Relaxed structures: Si/Si0.59375Ge0.40625 on Si0.625Ge0.375(001)

Each layer is strained to the substrate's lattice, and an alloy is one quasirandom cell.

Bulk Si0.59375Ge0.40625, strained in its (001) plane (13 Ge and 19 Si atoms), relaxed in r2SCAN+rVV10:
32
Lattice="7.798 0 0 0 7.798 0 0 0 11.0277" pbc="T T T"
Ge 0.015 0.026 0.715
Ge 0.011 3.874 0.721
Si 3.887 3.927 0.726
Ge 3.884 7.767 0.722
Si 1.946 0.003 2.123
Si 1.974 3.897 2.098
Si 5.824 3.92 2.067
Si 5.852 7.778 2.092
Si 1.929 5.842 3.43
Si 5.87 5.838 3.436
Si 1.96 1.957 3.451
Ge 5.837 1.961 3.458
Si 0.032 1.981 4.808
Si 3.866 1.954 4.836
Si 0.009 5.815 4.787
Ge 3.891 5.845 4.814
Ge 0.014 7.791 6.149
Si 3.885 0.025 6.174
Si 0.038 3.905 6.171
Si 3.863 3.875 6.193
Ge 5.823 0.004 7.548
Ge 5.852 3.894 7.518
Ge 1.976 0 7.601
Si 1.947 3.898 7.572
Si 1.982 5.815 8.95
Si 1.929 1.981 8.956
Ge 5.871 1.958 8.977
Ge 5.814 5.838 8.969
Si 0.03 1.955 10.335
Ge 0.033 5.844 10.326
Ge 3.868 1.983 10.362
Si 3.865 5.815 10.355

A superlattice of the two layers (18 Ge and 78 Si atoms), relaxed in r2SCAN:
96
Lattice="7.798 0 0 0 7.798 0 0 0 32.6481" pbc="T T T"
Si 0.002 -0.001 0.648
Si 3.897 0.019 0.681
Si 0.001 3.901 0.655
Si 3.898 3.882 0.679
Si 5.855 0.005 2.004
Si 1.945 3.901 2.01
Si 5.853 3.895 2.006
Si 1.943 7.797 2.009
Si 5.851 5.849 3.345
Si 1.944 1.95 3.352
Si 5.855 1.95 3.354
Si 1.947 5.849 3.353
Si 0 1.95 4.7
Si 3.899 1.949 4.69
Si 3.901 5.849 4.691
Si 7.796 5.849 4.695
Si 3.9 0 6.035
Si 0 3.9 6.039
Si 3.9 3.899 6.035
Si 0 7.797 6.039
Si 1.95 -0.001 7.379
Si 5.848 0 7.38
Si 1.95 3.9 7.38
Si 5.848 3.899 7.381
Si 1.949 1.949 8.722
Si 5.849 1.949 8.723
Si 1.95 5.849 8.724
Si 5.849 5.849 8.724
Si 0 1.948 10.067
Si 3.899 1.949 10.064
Si 0 5.85 10.069
Si 3.899 5.849 10.065
Si 0 0.001 11.417
Si 3.899 0 11.407
Si 0 3.898 11.408
Si 3.899 3.899 11.406
Si 1.951 3.897 12.749
Si 5.848 3.899 12.75
Si 1.955 0.001 12.755
Si 5.843 -0.001 12.756
Si 1.956 1.952 14.1
Si 5.842 1.952 14.096
Si 1.953 5.846 14.092
Si 5.845 5.845 14.098
Si 7.796 1.949 15.421
Si 0.003 5.849 15.422
Si 3.896 5.826 15.443
Si 3.902 1.97 15.451
Ge 0 0.001 16.815
Ge 0.002 3.898 16.809
Si 3.897 3.902 16.81
Ge 3.9 7.793 16.827
Si 1.945 0.003 18.213
Si 1.975 3.896 18.183
Si 5.823 3.919 18.172
Si 5.853 7.777 18.212
Si 1.954 1.958 19.544
Si 1.934 5.84 19.522
Si 5.864 5.834 19.544
Ge 5.842 1.963 19.567
Si 0.036 1.982 20.914
Si 3.861 1.955 20.933
Si 0.013 5.813 20.883
Ge 3.886 5.844 20.92
Si 3.882 0.027 22.276
Si 0.04 3.907 22.275
Si 3.86 3.872 22.297
Ge 0.015 7.788 22.252
Ge 5.852 3.894 23.623
Ge 1.976 0 23.709
Ge 5.821 0.004 23.654
Si 1.947 3.898 23.678
Si 1.93 1.983 25.065
Ge 5.871 1.959 25.086
Si 1.982 5.814 25.058
Ge 5.812 5.838 25.079
Si 0.032 1.956 26.446
Ge 0.035 5.844 26.439
Ge 3.867 1.986 26.477
Si 3.862 5.812 26.47
Ge 0.02 0.028 27.854
Ge 0.013 3.873 27.864
Si 3.885 3.928 27.879
Ge 3.88 7.767 27.861
Si 5.829 3.921 29.214
Si 5.853 7.778 29.22
Si 1.947 0.004 29.272
Si 1.969 3.898 29.256
Si 1.959 1.953 30.611
Ge 5.838 1.951 30.592
Si 1.923 5.846 30.589
Si 5.876 5.848 30.569
Si 7.795 5.845 31.949
Ge 3.903 5.851 31.947
Si 3.878 1.949 31.982
Si 0.021 1.954 31.961
